Relaxed structures: P-3m1 MgO2H2(0001) on P-3m1 CaZn2As2(0001)

7 cells of MgO2H2(0001) on 4 of CaZn2As2(0001), with [41-50] along [11-20]; the film is strained by +0.2% and +0.2% in the plane and +0.2% along its normal. The learned potential PET-MAD placed the film on the substrate, for up to three pairs of terminations. DFT then relaxed up to 6 Å on each side of the interface, with the rest of the substrate held and the rest of the film rigid, and the same atoms of each slab alone.

The interface (32 As, 16 Ca, 56 H, 28 Mg, 56 O and 32 Zn atoms), relaxed in r2SCAN+rVV10:
220
Lattice="8.2672 0 0 -4.1336 7.1596 0 0 0 60.48" pbc="T T F"
Zn 2.067 1.195 7.504
Zn 6.2 1.195 7.504
Zn 0 4.774 7.504
Zn 4.134 4.774 7.504
As -0.003 2.387 7.877
As 4.131 2.387 7.877
As -2.07 5.967 7.877
As 2.064 5.967 7.877
Ca 0.002 0.005 9.817
Ca 4.136 0.005 9.817
Ca -2.064 3.585 9.817
Ca 2.069 3.585 9.817
As 2.067 1.193 11.618
As 6.2 1.193 11.618
As 0 4.773 11.618
As 4.133 4.773 11.618
Zn 0 2.386 12.385
Zn 4.134 2.386 12.385
Zn -2.067 5.966 12.385
Zn 2.067 5.966 12.385
Zn 2.067 1.193 14.199
Zn 6.2 1.193 14.199
Zn 0 4.773 14.199
Zn 4.134 4.773 14.199
As 0 2.386 14.972
As 4.134 2.386 14.972
As -2.067 5.966 14.972
As 2.067 5.966 14.972
Ca 0 0 16.773
Ca 4.134 0 16.773
Ca -2.067 3.58 16.773
Ca 2.067 3.58 16.773
As 2.067 1.193 18.576
As 6.2 1.193 18.576
As 0 4.773 18.576
As 4.134 4.773 18.576
Zn 0 2.386 19.348
Zn 4.134 2.386 19.348
Zn -2.067 5.966 19.348
Zn 2.067 5.966 19.348
Zn 2.067 1.193 21.162
Zn 6.2 1.193 21.162
Zn 0 4.773 21.162
Zn 4.134 4.773 21.162
As 0 2.386 21.934
As 4.134 2.386 21.934
As -2.067 5.966 21.934
As 2.067 5.966 21.934
Ca 0 0 23.736
Ca 4.134 0 23.736
Ca -2.067 3.58 23.736
Ca 2.067 3.58 23.736
As 2.067 1.193 25.538
As 6.2 1.193 25.538
As 0 4.773 25.538
As 4.134 4.773 25.538
Zn 0 2.386 26.311
Zn 4.134 2.386 26.311
Zn -2.067 5.966 26.311
Zn 2.067 5.966 26.311
Zn 2.067 1.193 28.125
Zn 6.2 1.193 28.125
Zn 0 4.773 28.125
Zn 4.134 4.773 28.125
As 0.003 2.384 28.9
As 4.137 2.384 28.9
As -2.064 5.964 28.902
As 2.07 5.964 28.9
Ca 4.137 0 30.712
Ca 8.261 0.002 30.713
Ca 2.064 3.578 30.707
Ca 6.198 3.572 30.711
As 2.063 1.198 32.639
As -0.007 4.766 32.63
As 4.12 4.777 32.635
As 6.193 1.191 32.674
Zn 0.004 2.385 33.128
Zn 4.126 2.396 33.112
Zn -2.071 5.964 33.069
Zn 2.052 5.953 33.128
H 1.533 0.549 35.142
H 2.052 3.507 35.094
H 4.885 4.562 35.141
H -0.265 5.441 35.141
H 4.62 1.101 35.191
H -1.355 2.437 35.196
H 2.882 6.97 35.203
O 1.452 0.428 36.091
O 4.439 1.437 36.072
O -0.935 2.468 36.06
O 2.048 3.503 36.052
O 5.007 4.525 36.093
O -0.316 5.558 36.092
O 2.647 6.609 36.062
Mg 3.228 0.089 37.117
Mg 0.868 2.138 37.076
Mg 3.82 3.163 37.076
Mg -1.498 4.19 37.11
Mg 1.457 5.208 37.074
Mg 4.417 6.23 37.12
Mg 6.182 1.117 37.207
O 2.651 1.808 38.134
O 0.277 3.827 38.129
O 3.214 4.873 38.133
O -0.297 0.786 38.174
O 5.574 2.831 38.172
O -2.084 5.89 38.166
O 0.871 6.891 38.173
H -0.225 0.822 39.133
H 2.689 1.838 39.093
H 5.511 2.878 39.13
H 0.278 3.776 39.088
H 3.163 4.889 39.092
H -2.081 5.885 39.127
H 0.869 6.815 39.131
H 1.509 0.443 39.743
H 4.439 1.408 39.743
H -0.967 2.478 39.743
H 2.043 3.501 39.741
H 4.961 4.565 39.743
H -0.325 5.501 39.742
H 2.671 6.623 39.743
O 1.457 0.435 40.702
O 4.41 1.457 40.702
O -0.905 2.48 40.702
O 2.047 3.503 40.702
O 5 4.526 40.702
O -0.315 5.548 40.702
O 2.638 6.571 40.702
Mg 3.228 0.093 41.739
Mg 6.181 1.116 41.739
Mg 0.866 2.139 41.739
Mg 3.819 3.161 41.739
Mg -1.496 4.184 41.739
Mg 1.457 5.207 41.739
Mg 4.41 6.23 41.739
O -0.315 0.774 42.777
O 2.638 1.797 42.777
O 5.59 2.819 42.777
O 0.276 3.842 42.777
O 3.228 4.865 42.777
O -2.086 5.888 42.777
O 0.866 6.911 42.777
H -0.314 0.774 43.742
H 2.639 1.797 43.742
H 5.591 2.82 43.742
H 0.277 3.843 43.742
H 3.229 4.865 43.742
H -2.085 5.888 43.742
H 0.867 6.911 43.742
H 1.457 0.435 44.319
H 4.41 1.458 44.319
H -0.905 2.481 44.319
H 2.048 3.503 44.319
H 5 4.526 44.319
H -0.314 5.549 44.319
H 2.638 6.572 44.319
O 1.457 0.435 45.284
O 4.41 1.457 45.284
O -0.905 2.48 45.284
O 2.047 3.503 45.284
O 5 4.526 45.284
O -0.315 5.548 45.284
O 2.638 6.571 45.284
Mg 3.228 0.093 46.321
Mg 6.181 1.116 46.321
Mg 0.866 2.139 46.321
Mg 3.819 3.161 46.321
Mg -1.496 4.184 46.321
Mg 1.457 5.207 46.321
Mg 4.41 6.23 46.321
O -0.315 0.774 47.359
O 2.638 1.797 47.359
O 5.59 2.819 47.359
O 0.276 3.842 47.359
O 3.228 4.865 47.359
O -2.086 5.888 47.359
O 0.866 6.911 47.359
H -0.314 0.774 48.324
H 2.639 1.797 48.324
H 5.591 2.82 48.324
H 0.277 3.843 48.324
H 3.229 4.865 48.324
H -2.085 5.888 48.324
H 0.867 6.911 48.324
H 1.46 0.435 48.946
H 4.412 1.458 48.946
H -0.903 2.481 48.946
H 2.05 3.504 48.946
H 5.003 4.527 48.946
H -0.312 5.549 48.946
H 2.641 6.572 48.946
O 1.462 0.439 49.904
O 4.415 1.462 49.904
O -0.9 2.484 49.904
O 2.052 3.507 49.904
O 5.005 4.53 49.904
O -0.31 5.553 49.904
O 2.643 6.575 49.904
Mg 3.232 0.096 50.95
Mg 6.184 1.119 50.95
Mg 0.87 2.142 50.95
Mg 3.822 3.164 50.95
Mg -1.492 4.187 50.95
Mg 1.46 5.21 50.95
Mg 4.413 6.233 50.95
O -0.312 0.777 51.973
O 2.641 1.8 51.973
O 5.594 2.823 51.973
O 0.279 3.846 51.973
O 3.232 4.868 51.973
O -2.083 5.891 51.973
O 0.869 6.914 51.973
H -0.301 0.78 52.928
H 2.652 1.803 52.928
H 5.604 2.826 52.928
H 0.29 3.849 52.928
H 3.242 4.872 52.928
H -2.072 5.894 52.928
H 0.88 6.917 52.928

The strained slab of P-3m1 MgO2H2(0001) alone (56 H, 28 Mg and 56 O atoms), relaxed in r2SCAN+rVV10:
140
Lattice="8.2672 0 0 -4.1336 7.1596 0 0 0 32" pbc="T T F"
H 1.46 0.428 7.098
H 4.413 1.451 7.098
H -0.902 2.473 7.098
H 2.051 3.496 7.098
H 5.003 4.519 7.098
H -0.311 5.542 7.098
H 2.641 6.565 7.098
O 1.458 0.43 8.055
O 4.411 1.453 8.055
O -0.904 2.476 8.055
O 2.048 3.499 8.055
O 5.001 4.521 8.055
O -0.314 5.544 8.055
O 2.639 6.567 8.055
Mg 3.23 0.089 9.085
Mg 6.182 1.112 9.085
Mg 0.867 2.135 9.085
Mg 3.82 3.158 9.085
Mg -1.495 4.181 9.085
Mg 1.458 5.203 9.085
Mg 4.41 6.226 9.085
O -0.314 0.771 10.126
O 2.639 1.794 10.126
O 5.592 2.817 10.126
O 0.277 3.84 10.126
O 3.229 4.862 10.126
O -2.085 5.885 10.126
O 0.867 6.908 10.126
H -0.315 0.772 11.087
H 2.637 1.794 11.087
H 5.59 2.817 11.087
H 0.275 3.84 11.087
H 3.228 4.863 11.087
H -2.087 5.886 11.087
H 0.866 6.908 11.087
H 1.455 0.431 11.71
H 4.407 1.454 11.71
H -0.907 2.477 11.71
H 2.045 3.5 11.71
H 4.998 4.522 11.71
H -0.317 5.545 11.71
H 2.636 6.568 11.71
O 1.454 0.432 12.671
O 4.407 1.455 12.671
O -0.908 2.478 12.671
O 2.045 3.5 12.671
O 4.997 4.523 12.671
O -0.317 5.546 12.671
O 2.635 6.569 12.671
Mg 3.226 0.091 13.708
Mg 6.178 1.113 13.708
Mg 0.864 2.136 13.708
Mg 3.817 3.159 13.708
Mg -1.498 4.182 13.708
Mg 1.454 5.205 13.708
Mg 4.407 6.227 13.708
O -0.317 0.771 14.746
O 2.635 1.794 14.746
O 5.588 2.817 14.746
O 0.273 3.84 14.746
O 3.226 4.862 14.746
O -2.089 5.885 14.746
O 0.864 6.908 14.746
H -0.316 0.772 15.711
H 2.636 1.795 15.711
H 5.589 2.817 15.711
H 0.274 3.84 15.711
H 3.227 4.863 15.711
H -2.088 5.886 15.711
H 0.865 6.909 15.711
H 1.455 0.432 16.288
H 4.407 1.455 16.288
H -0.907 2.478 16.288
H 2.045 3.501 16.288
H 4.998 4.524 16.288
H -0.317 5.546 16.288
H 2.636 6.569 16.288
O 1.454 0.432 17.253
O 4.407 1.455 17.253
O -0.908 2.478 17.253
O 2.045 3.5 17.253
O 4.997 4.523 17.253
O -0.317 5.546 17.253
O 2.635 6.569 17.253
Mg 3.226 0.091 18.29
Mg 6.178 1.113 18.29
Mg 0.864 2.136 18.29
Mg 3.817 3.159 18.29
Mg -1.498 4.182 18.29
Mg 1.454 5.205 18.29
Mg 4.407 6.227 18.29
O -0.317 0.771 19.327
O 2.635 1.794 19.327
O 5.588 2.817 19.327
O 0.273 3.84 19.327
O 3.226 4.862 19.327
O -2.089 5.885 19.327
O 0.864 6.908 19.327
H -0.316 0.772 20.292
H 2.636 1.795 20.292
H 5.589 2.817 20.292
H 0.274 3.84 20.292
H 3.227 4.863 20.292
H -2.088 5.886 20.292
H 0.865 6.909 20.292
H 1.457 0.433 20.914
H 4.41 1.456 20.914
H -0.905 2.478 20.914
H 2.048 3.501 20.914
H 5 4.524 20.914
H -0.315 5.547 20.914
H 2.638 6.57 20.914
O 1.459 0.436 21.873
O 4.412 1.459 21.873
O -0.903 2.482 21.873
O 2.05 3.505 21.873
O 5.002 4.527 21.873
O -0.312 5.55 21.873
O 2.64 6.573 21.873
Mg 3.229 0.094 22.919
Mg 6.182 1.116 22.919
Mg 0.867 2.139 22.919
Mg 3.82 3.162 22.919
Mg -1.495 4.185 22.919
Mg 1.458 5.208 22.919
Mg 4.41 6.23 22.919
O -0.314 0.775 23.941
O 2.639 1.798 23.941
O 5.591 2.821 23.941
O 0.277 3.843 23.941
O 3.229 4.866 23.941
O -2.086 5.889 23.941
O 0.867 6.912 23.941
H -0.303 0.778 24.896
H 2.649 1.801 24.896
H 5.602 2.823 24.896
H 0.287 3.846 24.896
H 3.24 4.869 24.896
H -2.075 5.892 24.896
H 0.878 6.915 24.896
